Relaxed structures: amorphous SiO2/HfO2 with an oxide layer of 75% Bi and 25% Sn

Each slab has the added oxide between SiO2 below and HfO2 above. Learned potentials melted, quenched and relaxed it. DFT then relaxed only its middle, for up to 12 steps.

A slab (Bi6Hf24O109Si24Sn2), relaxed in r2SCAN:
165
Lattice="10.5 0 0 0 10.5 0 0 0 30" pbc="T T F"
O 3.696 0.195 5.438
O 1.957 2.213 5.476
O 0.95 10.071 5.525
O 6.264 9.827 5.638
O 7.103 7.134 5.811
O 8.821 9.131 5.821
Si 2.177 0.62 5.898
O 6.562 4.452 5.906
O 9.173 5.46 5.902
O 1.336 4.87 5.992
O 0.394 7.495 6.153
Si 5.102 0.3 6.294
Si 2.313 3.588 6.342
O 3.919 3.954 6.25
Si 7.601 5.665 6.348
Si 7.304 8.705 6.266
Si 10.387 9.056 6.309
O 5.554 1.892 6.414
Si 0.138 5.901 6.503
Si 5.445 3.518 6.708
O 2.238 0.575 7.506
O 4.855 10.169 7.779
O 2.057 3.175 7.889
O 6.982 8.707 7.88
O 10.259 9.547 7.851
O 7.612 5.646 7.971
O 0.058 5.784 8.117
O 5.776 3.847 8.298
Si 1.889 1.726 8.574
Si 5.565 8.991 8.644
O 4.657 7.613 8.684
O 0.335 1.472 8.97
Si 6.919 4.729 9.102
O 1.834 7.188 9.212
Si 10.296 10.442 9.18
O 8.034 3.589 9.622
Si 0.552 6.185 9.587
O 3.018 1.587 9.681
Si 3.368 7.361 9.721
O 8.867 0.09 9.981
O 5.805 9.55 10.138
O 9.646 6.733 10.315
O 0.804 9.787 10.294
O 6.979 5.797 10.363
O 1.097 5.032 10.518
O 3.697 6.105 10.68
O 3.339 8.681 10.676
Si 8.875 3.263 10.992
O 10.408 2.771 11.11
Si 3.352 1.746 11.236
Si 8.399 6.101 11.171
O 4.909 1.276 11.405
Si 5.673 10.332 11.55
Si 8.575 0.466 11.552
O 8.129 2.023 11.731
O 3.114 3.225 11.777
O 8.821 4.66 11.846
Si 0.999 10.263 11.833
O 2.141 0.906 11.975
Sn 1.246 3.834 12.113
O 7.201 10.288 12.11
Si 3.649 5.871 12.291
Si 3.385 8.746 12.283
O 9.973 0.074 12.379
O 8.159 7.051 12.446
O 4.995 5.063 12.564
O 1.811 9.104 12.706
O 4.668 9.651 12.654
O 2.194 5.431 12.951
O 3.701 7.354 13.011
O 0.958 3.108 13.955
Si 8.196 6.926 14.069
Bi 5.675 4.257 14.294
Bi 1.26 7.099 14.542
O 7.753 8.422 14.499
O 7.156 5.811 14.642
O 9.695 6.479 14.636
O 4.22 5.393 15.275
Bi 0.044 2.388 15.641
O 0.732 0.373 15.828
O 6.42 0.712 15.809
Sn 7.194 9.425 16.039
O 1.397 5.722 16.153
O 0.47 8.241 16.381
O 4.746 3.17 16.521
Hf 3.105 4.428 16.636
Si 0.031 9.778 16.793
O 8.911 10.014 16.83
O 1.604 3.11 16.901
O 8.704 4.557 17.09
Bi 6.818 5.744 17.136
O 8.388 7.192 17.061
Hf 10.126 6.182 17.167
O 5.768 8.647 17.161
Bi 5.371 1.456 17.496
O 0.465 9.933 18.386
O 3.065 4.786 18.555
O 7.275 1.876 18.684
O 10.477 4.798 18.756
O 3.091 2.055 18.932
O 10.333 2.208 18.95
O 0.088 7.294 18.908
O 3.279 7.328 18.9
Hf 8.634 3.538 19.035
O 6.825 4.451 18.952
O 6.631 6.997 19.055
Hf 5.052 8.396 19.055
Hf 1.587 3.365 19.163
Bi 8.402 8.6 19.24
O 3.582 9.815 19.333
Hf 1.763 8.668 19.403
O 6.382 9.756 19.724
Hf 3.262 0.938 20.508
Hf 10.391 0.888 20.5
Hf 7.011 0.985 20.516
Hf 3.366 5.907 20.478
Hf 10.404 5.998 20.541
O 8.68 4.855 20.605
Hf 6.681 5.695 20.603
O 8.778 10.25 20.594
O 1.623 4.82 20.71
O 1.501 10.145 20.75
O 4.944 4.803 20.809
O 5.132 1.681 20.925
O 5.015 7.41 20.947
O 1.57 2.198 20.975
O 8.626 2.251 20.956
O 1.606 7.406 20.991
O 8.69 7.372 20.97
O 3.351 0.994 22.642
O 6.855 0.994 22.642
O 10.354 0.993 22.643
O 3.358 6.245 22.642
O 6.86 6.244 22.639
O 10.355 6.243 22.641
O 3.359 3.521 22.842
O 6.861 3.522 22.839
O 10.358 3.522 22.84
O 3.358 8.773 22.837
O 6.857 8.772 22.834
O 10.358 8.771 22.837
Hf 1.607 2.41 23.128
Hf 5.111 2.411 23.127
Hf 8.608 2.409 23.128
Hf 1.608 7.66 23.124
Hf 5.107 7.66 23.122
Hf 8.608 7.66 23.121
Hf 3.359 4.995 24.229
Hf 6.861 4.999 24.227
Hf 10.358 4.995 24.229
Hf 3.357 10.247 24.227
Hf 6.856 10.244 24.226
Hf 10.356 10.246 24.227
O 1.605 1.041 24.601
O 5.105 1.042 24.599
O 8.606 1.042 24.603
O 1.609 6.291 24.597
O 5.111 6.292 24.596
O 8.608 6.295 24.6
O 1.607 9.1 24.649
O 5.108 9.1 24.65
O 8.605 9.101 24.646
O 1.607 3.849 24.656
O 5.112 3.852 24.653
O 8.609 3.853 24.653

A slab (Bi6Hf24O109Si24Sn2), relaxed in r2SCAN:
165
Lattice="10.5 0 0 0 10.5 0 0 0 30" pbc="T T F"
O 8.274 3.358 5.441
O 6.327 1.685 5.522
O 5.627 4.313 5.756
O 10.084 5.055 5.85
O 4.597 10.316 5.882
O 1.891 0.118 5.981
Si 6.782 3.162 6.013
O 0.167 2.249 6.155
Si 9.652 3.538 6.297
O 1.067 7.062 6.303
O 9.02 7.674 6.322
O 9.786 10.264 6.282
O 7.184 9.766 6.385
Si 5.993 0.391 6.45
O 3.271 8.268 6.522
O 3.303 5.57 6.598
Si 3.222 9.884 6.603
Si 0.534 0.724 6.685
Si 10.114 6.482 6.66
Si 8.67 9.215 6.813
Si 4.653 4.762 7.022
Si 2.508 6.942 7.015
O 6.888 3.154 7.641
O 4.352 3.371 7.859
O 9.363 3.619 7.88
O 5.704 0.952 7.974
O 5.41 5.811 7.988
O 3.261 10.345 8.155
O 0.81 0.624 8.314
O 9.987 6.098 8.252
Si 5.638 2.513 8.447
O 8.748 9.251 8.434
O 2.224 7.022 8.607
Si 9.175 4.836 8.919
O 6.569 7.898 8.932
Si 2.168 0.381 9.204
O 7.698 5.417 9.183
Si 6.348 6.304 9.188
Si 7.793 8.748 9.613
O 2.404 1.923 9.871
O 5.778 2.697 10.024
O 9.952 4.23 10.145
O 2.507 4.832 10.145
Si 2.256 6.453 10.106
O 7.197 10.056 10.358
O 1.948 9.815 10.451
O 5.69 6.173 10.674
O 8.615 7.811 10.664
Si 2.445 3.291 10.815
O 0.961 7.223 10.818
O 3.276 7.463 10.944
Si 1.978 8.437 11.401
Si 5.303 2.411 11.562
O 5.227 0.775 11.705
O 3.798 3.073 11.709
Si 10.172 4.196 11.721
O 1.149 3.473 11.811
Si 6.332 10.079 11.751
O 5.573 8.648 11.861
Si 5.779 7.039 12.05
Si 8.865 7.089 12.108
O 9.674 5.676 12.174
O 9.123 3.182 12.405
O 6.295 3.039 12.629
O 7.316 6.772 12.628
Bi 9.202 0.738 12.697
O 1.836 8.654 12.986
O 7.368 10.212 12.96
O 4.742 6.67 13.227
O 9.565 8.044 13.164
Sn 7.814 3.606 13.887
O 10.452 0.087 14.237
O 1.55 4.983 14.278
O 8.299 1.747 14.414
Bi 3.741 4.856 14.447
Bi 3.983 8.376 14.533
O 6.539 4.857 14.68
Hf 0.245 8.558 14.705
O 9.341 4.657 14.835
Si 0.338 5.134 15.337
Bi 7.454 6.662 15.408
O 5.957 8.41 15.557
O 3.744 6.619 15.687
O 0.135 6.715 15.831
O 1.939 8.96 15.89
O 9.263 9.065 15.923
Bi 9.272 0.638 16.146
O 4.15 4.318 16.502
O 3.948 10.409 16.613
O 0.766 4.483 16.774
O 1.27 0.81 16.9
Si 2.375 10.091 16.972
O 7.233 0.42 17.216
O 6.514 6.044 17.19
Hf 5.735 9.466 17.293
Bi 4.267 2.534 17.642
Hf 4.412 6.043 17.781
Hf 0.379 5.892 18.128
O 4.352 8.079 18.127
O 9.077 4.901 18.406
O 2.329 6.576 18.545
O 6.923 8.312 18.49
O 2.26 9.788 18.607
O 6.194 2.805 18.678
O 9.519 7.35 18.738
O 2.389 2.229 18.832
O 9.357 2.164 18.753
Sn 0.701 1.207 18.864
O 3.841 4.336 18.992
Hf 7.648 6.326 18.957
O 10.071 10.153 19.022
O 5.58 0.022 19.197
Hf 7.446 1.143 19.157
O 5.664 5.843 19.496
Hf 2.656 8.168 19.702
O 0.746 4.767 19.842
Hf 9.371 3.742 20.122
Hf 9.476 8.748 20.224
Hf 2.436 3.603 20.293
Hf 5.902 3.964 20.315
Hf 6.12 8.915 20.285
O 7.819 10.148 20.438
O 7.766 4.938 20.495
O 0.715 2.325 20.702
O 7.664 2.477 20.742
O 7.744 7.602 20.748
O 0.843 7.956 20.669
O 4.272 2.741 20.848
O 4.314 7.948 20.773
O 2.513 3.697 22.401
O 6.015 3.701 22.402
O 9.506 3.702 22.403
O 2.513 8.946 22.396
O 6.014 8.95 22.398
O 9.505 8.95 22.397
O 2.517 1.171 22.591
O 6.018 1.173 22.597
O 9.516 1.174 22.595
O 2.516 6.42 22.593
O 6.016 6.423 22.598
O 9.515 6.423 22.595
Hf 0.767 2.286 22.883
Hf 4.267 2.286 22.883
Hf 7.766 2.291 22.886
Hf 0.766 7.534 22.879
Hf 4.268 7.535 22.88
Hf 7.765 7.54 22.883
Hf 2.516 4.949 23.983
Hf 6.017 4.951 23.987
Hf 9.515 4.952 23.986
Hf 2.517 10.199 23.979
Hf 6.017 10.2 23.983
Hf 9.515 10.201 23.981
O 0.764 8.905 24.349
O 0.768 0.846 24.408
O 4.266 0.846 24.409
O 7.767 0.848 24.409
O 0.765 3.656 24.354
O 4.266 3.655 24.356
O 7.764 3.657 24.364
O 0.767 6.098 24.409
O 4.266 6.098 24.41
O 7.767 6.099 24.412
O 4.265 8.905 24.351
O 7.764 8.906 24.359

A slab (Bi6Hf24O109Si24Sn2), relaxed in r2SCAN:
165
Lattice="10.5 0 0 0 10.5 0 0 0 30" pbc="T T F"
O 10.432 10.447 5.203
O 2.629 0.649 5.304
O 0.204 5.222 5.301
O 7.85 9.579 5.326
O 2.8 4.302 5.421
O 0.784 2.546 5.482
O 5.471 4.987 5.533
O 8.093 5.905 5.492
O 6.049 7.687 5.686
O 9.876 7.841 5.655
O 5.212 10.276 5.7
Si 1.084 0.961 5.785
Si 1.238 4.073 5.882
Si 9.383 9.387 5.896
O 4.524 2.376 6.016
Si 6.55 6.152 5.999
Si 9.622 6.257 6.002
Si 4.257 4.004 6.116
Si 6.425 9.243 6.084
Si 4.026 0.804 6.173
O 1.032 0.646 7.372
O 1.184 4.244 7.494
O 9.28 9.691 7.501
O 6.723 6.075 7.594
O 9.85 6.064 7.62
O 3.598 0.367 7.706
O 4.113 4.438 7.673
O 6.734 9.429 7.686
Si 8.024 10.09 8.45
Si 2.177 0.593 8.495
O 7.815 1.216 8.54
Si 0.467 5.274 8.514
O 4.375 6.972 8.556
O 5.628 2.714 8.82
Si 5.883 6.481 8.935
Si 4.706 3.975 9.087
O 1.746 6.056 9.1
O 2.406 2.065 9.187
O 2.421 8.428 9.301
Si 3.038 6.95 9.496
Si 6.936 2.076 9.587
O 10.227 4.413 9.637
O 5.685 5.08 9.737
O 1.382 0.023 9.803
O 8.288 9.61 9.945
O 6.59 7.386 10.063
O 7.905 3.211 10.197
O 3.63 3.854 10.297
Si 1.446 9.05 10.414
O 10.484 8.368 10.562
Si 2.781 2.512 10.684
Si 9.017 4.26 10.69
O 6.341 1.137 10.753
O 8.361 5.7 10.876
O 3.472 6.723 11.023
Si 9.146 9.078 11.196
O 3.79 1.493 11.432
Si 7.323 6.801 11.425
O 1.649 2.904 11.776
O 2.116 9.085 11.898
Si 5.33 1.381 12.016
O 8.193 8.047 12.011
O 9.711 3.792 12.076
O 9.6 10.234 12.234
O 1.317 5.507 12.304
Bi 4.89 4.684 12.548
Si 0.743 4.04 12.559
O 6.399 6.214 12.6
O 5.787 2.778 12.718
Bi 2.553 7.082 12.94
O 5.383 0.126 13.004
Bi 0.824 10.215 13.45
O 0.607 7.996 13.626
O 0.723 3.771 14.156
Bi 6.814 10.028 14.445
O 4.143 4.671 14.527
Si 0.382 7.802 15.26
O 5.197 8.914 15.296
O 10.407 9.38 15.504
O 2.496 0.021 15.633
O 0.216 1.658 15.575
Si 0.617 3.222 15.65
O 5.904 1.018 15.694
O 9.866 6.661 15.691
O 1.866 7.434 15.81
Hf 3.888 4.526 16.441
Sn 4.289 10.466 16.421
O 2.01 3.512 16.471
O 7.222 6.194 16.514
O 10.131 3.989 16.744
O 7.396 9.21 16.667
Sn 0.829 0.179 16.821
Bi 7.17 2.623 16.81
O 4.353 6.417 16.813
Hf 5.989 7.652 16.848
O 5.395 3.565 17.124
Hf 8.983 5.85 17.291
O 3.964 1.264 17.854
Bi 2.511 7.497 17.87
O 4.314 8.901 17.858
O 9.604 0.384 17.976
O 1.347 9.267 18.11
O 7.038 1.171 18.331
O 9.209 7.66 18.28
O 1.36 1.612 18.397
Hf 1.036 3.771 18.507
O 7.906 4.379 18.517
O 2.868 4.76 18.464
Hf 8.117 9.557 18.485
O 6.599 8.032 18.804
O 10.316 5.372 18.998
Hf 3.14 1.374 19.593
Hf 0.013 0.759 19.839
O 10.086 2.823 19.757
O 4.308 6.744 19.887
Hf 5.095 8.609 19.907
O 4.674 2.936 19.998
Hf 6.195 1.606 20.095
Hf 10.14 7.443 20.094
O 9.554 9.478 20.132
O 4.505 0.048 20.201
Hf 3.885 4.828 20.222
O 2.185 3.212 20.339
Hf 8.775 4.277 20.279
O 1.509 6.731 20.432
O 6.982 10.126 20.369
O 1.769 10.494 20.447
O 7.562 2.748 20.888
O 8.603 6.413 20.869
O 5.503 5.145 21.904
O 5.661 8.29 21.863
O 0.323 1.281 22.024
O 0.397 4.743 22.035
O 0.383 8.28 22.084
O 2.912 8.347 22.121
O 5.723 1.381 22.178
O 2.989 4.885 22.18
O 2.929 1.229 22.266
Hf 2.089 3.093 22.407
Hf 1.882 6.547 22.426
Hf 6.915 10.042 22.413
O 8.184 4.586 22.47
Hf 1.8 10.043 22.49
Hf 7.125 6.412 22.597
O 8.16 8.438 22.641
O 8.234 0.953 23.066
Hf 4.399 8.32 23.535
Hf 7.036 2.891 23.556
Hf 9.763 4.771 23.654
Hf 4.518 5.021 23.689
Hf 9.821 8.113 23.692
Hf 4.451 1.134 23.787
Hf 9.996 1.434 23.787
O 0.759 3.097 23.933
O 3.675 3.098 23.858
O 0.569 6.523 23.995
O 3.255 6.638 24.024
O 5.747 6.85 23.971
O 5.694 9.857 23.983
O 8.629 6.463 24.114
O 0.167 10.008 24.14
O 3.144 9.98 24.096
O 8.846 3.043 24.495
O 6.207 4.376 24.475
O 5.976 1.824 24.795

A slab (Bi6Hf24O109Si24Sn2), relaxed in r2SCAN:
165
Lattice="10.5 0 0 0 10.5 0 0 0 30" pbc="T T F"
O 8.019 7.15 5.388
O 6.321 9.27 5.493
O 5.318 6.712 5.639
O 8.17 0.663 5.843
O 4.869 4.063 5.78
O 5.598 1.404 6.015
O 0.346 6.641 6.035
Si 6.573 7.713 5.966
O 3.066 2.214 6.193
Si 6.651 0.181 6.28
O 2.818 5.676 6.286
O 0.367 1.914 6.431
Si 4.449 5.534 6.38
Si 9.285 6.987 6.426
Si 4.62 2.615 6.513
O 8.524 3.012 6.612
Si 9.27 1.555 6.708
O 1.88 10.378 6.758
Si 1.857 1.486 6.99
Si 1.638 6.504 7.037
O 9.398 8.479 7.078
O 8.886 5.684 7.308
O 2.342 7.92 7.356
O 6.735 7.722 7.585
Si 8.494 4.187 7.725
O 6.513 10.289 7.878
O 9.37 0.597 8.031
O 4.791 5.529 7.975
Si 1.972 9.331 7.991
O 4.869 2.918 8.114
Si 9.541 9.507 8.334
O 7.057 4.287 8.425
O 1.124 5.967 8.503
O 2.27 1.735 8.578
Si 6.81 8.898 8.695
O 9.59 3.572 8.753
Si 5.484 4.293 8.77
O 0.569 9.319 8.828
O 3.149 9.835 8.983
O 8.354 9.061 9.311
O 6.011 8.73 10.05
Si 1.932 2.031 10.145
Si 1.207 5.986 10.125
Si 9.892 3.547 10.338
O 5.098 4.473 10.328
O 0.391 2.3 10.481
O 0.609 7.391 10.615
Si 3.248 10.025 10.609
O 2.882 3.184 10.743
O 0.217 4.875 10.735
O 2.73 5.751 10.658
Bi 6.633 0.303 10.878
O 2.213 0.715 11
O 4.615 0.119 11.158
O 8.55 3.377 11.186
Si 3.675 4.525 11.152
O 2.59 8.817 11.474
Si 1.047 8.389 11.81
O 0.025 9.676 11.885
O 7.888 9.507 12.312
Bi 7.135 7.302 12.356
O 6.547 1.491 12.648
O 3.968 4.619 12.75
Si 9.314 10.172 12.886
O 9.25 1.273 13.097
Sn 8.136 3.08 13.091
O 6.525 4.373 13.075
O 0.915 7.597 13.19
O 5.421 7.966 13.224
Si 5.117 4.141 13.836
O 4.556 0.197 13.905
O 9.27 4.447 14.046
Bi 2.518 0.679 14.075
Si 5.884 1.328 14.154
O 4.764 2.568 14.226
O 8.018 6.883 14.166
O 9.648 9.509 14.34
O 2.572 9.113 14.603
O 7.247 2.389 14.777
Si 8.86 5.729 14.976
Hf 0.528 8.265 15.009
Bi 4.83 8.853 14.963
O 6.458 0.123 15.223
O 5.107 4.82 15.336
O 10.133 6.58 15.604
Bi 8.239 1.022 16.145
O 2.607 1.045 16.152
O 7.882 5.173 16.188
O 0.774 9.581 16.54
Hf 6.29 4.318 16.864
Si 1.366 0.481 17.048
O 0.149 1.566 17.149
O 6.924 2.359 17.191
O 5.932 5.627 18.425
O 1.983 0.451 18.606
O 5.085 3.284 18.654
O 5.478 8.389 18.73
O 8.562 0.704 18.808
O 1.45 5.818 18.833
Bi 3.324 7.224 18.791
O 1.485 8.376 18.816
O 8.772 8.443 18.763
O 1.729 3 18.946
O 8.679 3.215 18.904
O 8.802 5.961 18.928
O 5.199 0.732 18.961
Hf 10.322 2.088 19.117
Hf 6.907 1.984 19.225
Hf 7.105 7.272 19.184
Hf 3.497 2 19.252
Sn 10.411 7.194 19.263
Hf 5.242 4.643 20.293
Hf 5.273 9.744 20.32
Hf 8.723 9.843 20.347
Hf 1.699 4.524 20.361
Hf 8.716 4.591 20.406
O 3.467 8.724 20.39
Hf 1.689 9.785 20.361
O 6.874 3.464 20.621
O 10.448 3.492 20.646
O 3.567 5.978 20.608
O 0.01 0.744 20.667
O 3.546 3.452 20.654
O 7.044 8.681 20.674
O 10.433 8.72 20.722
O 3.354 0.736 20.819
O 6.983 0.691 20.842
O 6.907 6.013 20.809
O 10.459 5.964 20.899
O 1.714 4.842 22.482
O 5.21 4.843 22.485
O 8.719 4.846 22.484
O 1.709 10.093 22.477
O 5.219 10.094 22.478
O 8.714 10.095 22.477
O 1.718 2.121 22.665
O 5.213 2.122 22.67
O 8.715 2.121 22.671
O 1.715 7.367 22.675
O 5.214 7.37 22.672
O 8.712 7.37 22.673
Hf 3.464 1.004 22.956
Hf 6.964 1.004 22.959
Hf 10.466 1.002 22.957
Hf 3.464 6.251 22.967
Hf 6.963 6.254 22.964
Hf 10.464 6.251 22.967
Hf 1.717 3.586 24.063
Hf 5.213 3.587 24.066
Hf 8.717 3.587 24.064
Hf 1.714 8.837 24.062
Hf 5.215 8.838 24.061
Hf 8.714 8.841 24.062
O 3.46 4.877 24.441
O 6.964 4.88 24.435
O 10.469 4.88 24.441
O 3.462 10.128 24.424
O 6.966 10.133 24.433
O 10.463 10.131 24.432
O 3.464 2.434 24.491
O 6.964 2.44 24.486
O 10.468 2.437 24.484
O 3.466 7.687 24.493
O 6.963 7.691 24.491
O 10.462 7.69 24.49

A slab (Bi6Hf24O109Si24Sn2), relaxed in r2SCAN:
165
Lattice="10.5 0 0 0 10.5 0 0 0 30" pbc="T T F"
O 5.676 0.878 5.37
O 5.989 3.707 5.502
O 4.788 8.552 5.586
O 7.83 5.786 5.777
O 5.156 6.067 6.132
O -0.001 6.681 6.225
Si 5.198 10.013 6.189
Si 5.959 2.256 6.252
Si 6.423 5.077 6.278
O 2.629 6.923 6.264
Si 4.192 7.309 6.492
O 2.158 2.069 6.646
O 1.403 4.589 6.641
Si 8.938 6.659 6.632
O 8.448 8.192 6.625
O 8.978 0.225 6.86
O 7.445 2.252 6.875
O 3.774 10.405 6.858
Si 1.363 6.176 6.965
O 10.113 2.678 7.168
O 6.44 9.789 7.21
Si 1.163 3.161 7.328
Si 3.377 1.341 7.442
O 4.737 2.256 7.352
Si 8.029 9.513 7.418
Si 8.837 1.728 7.473
O 6.666 4.734 7.872
O 8.926 6.031 8.143
O 4.245 7.67 8.089
O 1.363 6.406 8.592
O 6.693 7.176 8.713
Si 7.486 5.762 8.826
O 2.813 1.052 8.939
O 1.645 3.34 8.884
O 8.263 9.516 9.028
O 8.643 1.626 9.08
Si 5.213 7.354 9.33
O 0.383 8.855 9.377
O 0.519 1.062 9.758
Si 1.821 2.012 9.803
Si 1.111 7.44 9.794
Si 8.041 0.349 9.949
O 7.844 4.999 10.173
O 5.477 8.671 10.244
Si 0.167 10.125 10.377
O 6.541 0.472 10.55
O 4.964 6.225 10.477
O 2.51 7.871 10.543
O 0.173 6.695 10.853
O 9.193 10.41 11.05
Si 5.429 9.928 11.23
O 3.767 10.19 11.195
O 2.104 2.464 11.328
Si 2.632 9.079 11.622
O 1.183 9.861 11.611
Si 7.949 4.77 11.761
O 7.493 3.27 12.109
Si 5.333 6.111 12.107
O 1.514 4.91 12.32
O 6.956 5.902 12.347
Si 0.254 5.952 12.284
O 9.414 5.05 12.373
O 4.621 4.705 12.473
Si 1.765 3.349 12.669
O 5.686 9.888 12.817
O 5.08 7.319 13.111
O 2.788 8.691 13.18
O 0.297 7.041 13.446
O 0.469 2.785 13.471
Bi 9.938 0.611 13.62
O 7.835 1.112 13.59
Si 7.229 2.59 13.597
O 3.023 3.12 13.678
O 5.572 2.581 13.797
Si 4.495 3.833 13.83
Bi 3.7 0.311 13.852
Bi 6.867 8.184 14.156
Sn 1.095 8.447 14.59
O 1.593 10.392 14.642
O 7.887 3.576 14.692
O 9.678 9.285 14.962
O 4.617 4.716 15.145
Bi 10.11 3.55 15.392
O 9.799 1.429 15.595
O 4.229 10.364 15.744
O 6.812 6.807 15.85
O 6.935 9.63 15.871
O 1.644 7.334 16.061
Bi 6.232 4.673 16.491
Hf 8.734 10.305 16.611
O 1.213 2.979 16.697
O 7.411 1.442 16.991
Bi 2.006 0.61 17.114
Hf 5.494 0.433 17.201
O 4.792 2.368 17.288
Hf 6.991 7.562 17.799
O 8.687 8.709 17.849
O 0.796 9.397 17.875
Sn 1.163 7.388 17.981
O 0.471 5.494 18.105
O 5.563 5.949 18.105
O 5.928 9.238 18.232
O 3.681 0.11 18.364
O 9.326 0.629 18.515
Hf 1.062 3.471 18.582
O 8.132 6.066 18.656
Hf 7.947 2.127 18.787
O 2.973 4.208 18.814
O 9.54 3.486 18.944
O 6.596 3.673 19.043
O 1.594 1.604 19.081
Hf 4.648 3.071 19.145
O 2.707 7.193 19.191
O 6.357 1.014 19.348
O 10.356 7.496 19.663
Hf 9.927 9.503 19.68
Hf 9.674 5.548 19.876
O 6.537 7.583 19.945
Hf 6.493 5.6 20.084
Hf 6.26 9.612 20.2
Hf 2.875 0.39 20.284
Hf 2.826 5.621 20.275
O 3.982 1.986 20.537
O 1.05 4.679 20.608
O 4.657 4.782 20.657
O 8.216 9.656 20.725
O 1.102 9.871 20.709
O 8.115 4.733 20.849
O 4.399 9.625 20.817
O 2.814 0.566 22.408
O 6.314 0.57 22.408
O 9.807 0.571 22.409
O 2.815 5.816 22.407
O 6.313 5.819 22.407
O 9.806 5.82 22.407
O 2.819 3.29 22.599
O 6.319 3.293 22.605
O 9.818 3.294 22.605
O 2.82 8.541 22.6
O 6.32 8.543 22.605
O 9.818 8.545 22.605
Hf 1.069 4.407 22.891
Hf 4.569 4.408 22.891
Hf 8.067 4.41 22.894
Hf 1.069 9.657 22.892
Hf 4.57 9.657 22.893
Hf 8.068 9.66 22.896
Hf 2.819 1.821 23.991
Hf 6.319 1.822 23.994
Hf 9.818 1.824 23.994
Hf 2.819 7.07 23.99
Hf 6.319 7.07 23.993
Hf 9.818 7.073 23.993
O 1.065 0.528 24.361
O 4.569 0.527 24.364
O 8.064 0.531 24.369
O 1.071 2.969 24.418
O 4.567 2.969 24.418
O 8.07 2.972 24.42
O 1.065 5.777 24.359
O 4.568 5.776 24.363
O 8.064 5.78 24.366
O 1.071 8.218 24.417
O 4.568 8.218 24.419
O 8.07 8.221 24.42
